Relaxed structures: Pbcm TlF(100) on P-43m Cu3VS4(110)

3 cells of TlF(100) on 2 of Cu3VS4(110), with [010] along [001]; the film is strained by −0.1% and −0.2% in the plane and +0.5% along its normal. The learned potential PET-MAD placed the film on the substrate, for up to three pairs of terminations. DFT then relaxed up to 6 Å on each side of the interface, with the rest of the substrate held and the rest of the film rigid, and the same atoms of each slab alone.

The interface (36 Cu, 36 F, 48 S, 36 Tl and 12 V atoms), relaxed in r2SCAN+rVV10:
168
Lattice="5.3421 0 0 0 15.1098 0 0 0 53.76" pbc="T T F"
S 3.956 0.12 6.755
S 3.956 7.675 6.755
Cu 2.902 1.986 7.117
Cu 2.902 9.541 7.117
S 1.426 5.793 8.527
S 1.426 13.347 8.527
Cu 0 0.023 8.566
S 1.362 1.861 8.649
V 2.669 7.538 8.561
Cu 0 7.578 8.566
S 1.362 9.416 8.649
V 2.669 15.093 8.561
S 3.94 7.523 10.366
S 3.94 15.078 10.366
Cu 2.695 1.869 10.493
Cu 2.628 5.657 10.455
Cu 2.695 9.424 10.493
Cu 2.628 13.212 10.455
S 3.943 3.78 10.571
S 3.943 11.335 10.571
S 1.397 1.975 12.37
Cu 0 3.778 12.37
V 2.671 3.778 12.37
S 1.397 5.58 12.37
S 1.397 9.53 12.37
Cu 0 11.332 12.37
V 2.671 11.332 12.37
S 1.397 13.134 12.37
S 3.945 3.778 14.172
S 3.945 11.332 14.172
S 3.945 0 14.345
Cu 2.671 1.889 14.258
Cu 2.671 5.666 14.258
S 3.945 7.555 14.345
Cu 2.671 9.444 14.258
Cu 2.671 13.221 14.258
Cu 0 0 16.147
V 2.671 0 16.147
S 1.397 1.802 16.147
S 1.397 5.753 16.147
Cu 0 7.555 16.147
V 2.671 7.555 16.147
S 1.397 9.357 16.147
S 1.397 13.308 16.147
S 3.945 0 17.949
S 3.945 7.555 17.949
Cu 2.671 1.889 18.036
Cu 2.671 5.666 18.036
Cu 2.671 9.444 18.036
Cu 2.671 13.221 18.036
S 3.945 3.778 18.122
S 3.945 11.332 18.122
S 1.397 1.975 19.925
Cu 0 3.778 19.925
V 2.671 3.778 19.925
S 1.397 5.58 19.925
S 1.397 9.53 19.925
Cu 0 11.332 19.925
V 2.671 11.332 19.925
S 1.397 13.134 19.925
S 3.945 3.778 21.727
S 3.945 11.332 21.727
Cu 2.671 1.889 21.813
Cu 2.671 5.666 21.813
Cu 2.671 9.444 21.813
Cu 2.671 13.221 21.813
S 3.945 0 21.9
S 3.945 7.555 21.9
Cu 0.006 0.005 23.696
V 2.676 0 23.704
S 1.41 1.805 23.71
S 1.421 5.742 23.727
Cu 0.006 7.537 23.696
V 2.677 7.555 23.705
S 1.386 9.345 23.688
S 1.394 13.312 23.703
S 3.958 7.581 25.5
S 3.957 15.099 25.499
Cu 2.719 1.905 25.576
S 4.047 3.772 25.641
Cu 2.754 5.653 25.588
Cu 2.609 9.428 25.604
Cu 2.641 13.242 25.614
S 3.871 11.33 25.662
Cu 0.165 3.761 27.399
Cu 5.28 11.321 27.441
S 1.568 1.989 27.522
V 2.828 3.746 27.488
S 1.558 5.592 27.539
S 1.356 9.541 27.499
V 2.594 11.308 27.461
S 1.323 13.159 27.502
S 4.166 3.739 29.222
S 3.868 11.298 29.234
Cu 2.894 5.563 29.282
Cu 2.543 13.065 29.331
F 3.038 6.565 30.907
Tl 2.73 9.184 31.347
Tl 0.231 6.448 31.376
Tl 0.131 1.498 31.467
Tl 2.832 14.059 31.64
Tl 0.391 11.562 31.675
Tl 2.466 3.814 31.821
F 5.102 8.974 32.232
F 3.089 1.303 32.358
F 5.111 14.103 32.359
F 4.848 3.991 32.462
F 3.336 11.64 32.478
F 0.545 6.434 33.936
F 2.468 8.96 33.944
F 2.468 14.028 33.889
F 0.492 1.522 33.991
F 0.528 11.545 34.166
F 2.452 4.005 34.318
Tl 0.051 8.968 34.612
Tl 2.832 1.426 34.797
Tl 5.311 3.963 34.816
Tl 2.926 11.442 34.811
Tl 0.071 14.065 34.754
Tl 2.793 6.543 34.858
Tl 0.218 1.433 37.672
Tl 2.751 3.948 37.673
Tl 0.218 6.469 37.672
Tl 2.751 8.984 37.673
Tl 0.218 11.506 37.672
Tl 2.751 14.021 37.673
F 3.158 1.428 38.43
F 5.155 3.954 38.429
F 3.158 6.464 38.43
F 5.155 8.991 38.429
F 3.158 11.501 38.43
F 5.155 14.028 38.429
F 0.487 1.426 40.096
F 2.482 3.957 40.097
F 0.487 6.462 40.096
F 2.482 8.993 40.097
F 0.487 11.499 40.096
F 2.482 14.03 40.097
Tl 2.889 1.434 40.854
Tl 0.081 3.947 40.854
Tl 2.889 6.471 40.854
Tl 0.081 8.984 40.854
Tl 2.889 11.507 40.854
Tl 0.081 14.021 40.854
Tl 0.21 1.433 43.773
Tl 2.752 3.955 43.772
Tl 0.21 6.47 43.773
Tl 2.752 8.991 43.772
Tl 0.21 11.506 43.773
Tl 2.752 14.028 43.772
F 3.145 1.442 44.537
F 5.16 3.956 44.528
F 3.145 6.479 44.537
F 5.16 8.993 44.528
F 3.145 11.516 44.537
F 5.16 14.03 44.528
F 0.477 1.437 46.19
F 2.502 3.961 46.192
F 0.477 6.473 46.19
F 2.502 8.998 46.192
F 0.477 11.51 46.19
F 2.502 14.034 46.192
Tl 2.882 1.439 46.961
Tl 0.092 3.957 46.953
Tl 2.882 6.475 46.961
Tl 0.092 8.993 46.953
Tl 2.882 11.512 46.961
Tl 0.092 14.03 46.953

The strained slab of Pbcm TlF(100) alone (36 F and 36 Tl atoms), relaxed in r2SCAN+rVV10:
72
Lattice="5.3421 0 0 0 15.1098 0 0 0 28.8" pbc="T T F"
Tl 0.233 1.432 6.72
Tl 2.786 3.949 6.721
Tl 0.232 6.467 6.715
Tl 2.787 8.985 6.717
Tl 0.234 11.504 6.722
Tl 2.787 14.022 6.723
F 3.165 1.43 7.488
F 5.197 3.951 7.488
F 3.163 6.467 7.482
F 5.197 8.985 7.487
F 3.167 11.502 7.489
F 5.198 14.024 7.489
F 0.506 1.432 9.124
F 2.515 3.951 9.124
F 0.505 6.47 9.12
F 2.515 8.988 9.122
F 0.506 11.506 9.126
F 2.516 14.023 9.127
Tl 2.909 1.433 9.897
Tl 0.112 3.951 9.896
Tl 2.908 6.468 9.893
Tl 0.112 8.985 9.896
Tl 2.909 11.504 9.897
Tl 0.112 14.023 9.897
Tl 0.241 1.427 12.812
Tl 2.775 3.942 12.813
Tl 0.241 6.464 12.812
Tl 2.775 8.979 12.813
Tl 0.241 11.5 12.812
Tl 2.775 14.015 12.813
F 3.181 1.422 13.57
F 5.179 3.949 13.569
F 3.181 6.459 13.57
F 5.179 8.986 13.569
F 3.181 11.496 13.57
F 5.179 14.022 13.569
F 0.51 1.42 15.236
F 2.506 3.951 15.238
F 0.51 6.457 15.236
F 2.506 8.988 15.238
F 0.51 11.493 15.236
F 2.506 14.025 15.238
Tl 2.912 1.429 15.994
Tl 0.104 3.942 15.994
Tl 2.912 6.465 15.994
Tl 0.104 8.978 15.994
Tl 2.912 11.502 15.994
Tl 0.104 14.015 15.994
Tl 0.234 1.428 18.914
Tl 2.776 3.949 18.913
Tl 0.234 6.464 18.914
Tl 2.776 8.986 18.913
Tl 0.234 11.501 18.914
Tl 2.776 14.022 18.913
F 3.168 1.437 19.677
F 5.184 3.951 19.669
F 3.168 6.474 19.677
F 5.184 8.987 19.669
F 3.168 11.51 19.677
F 5.184 14.024 19.669
F 0.501 1.431 21.331
F 2.526 3.956 21.332
F 0.501 6.468 21.331
F 2.526 8.992 21.332
F 0.501 11.504 21.331
F 2.526 14.029 21.332
Tl 2.906 1.433 22.101
Tl 0.116 3.951 22.093
Tl 2.906 6.47 22.101
Tl 0.116 8.988 22.093
Tl 2.906 11.506 22.101
Tl 0.116 14.024 22.093
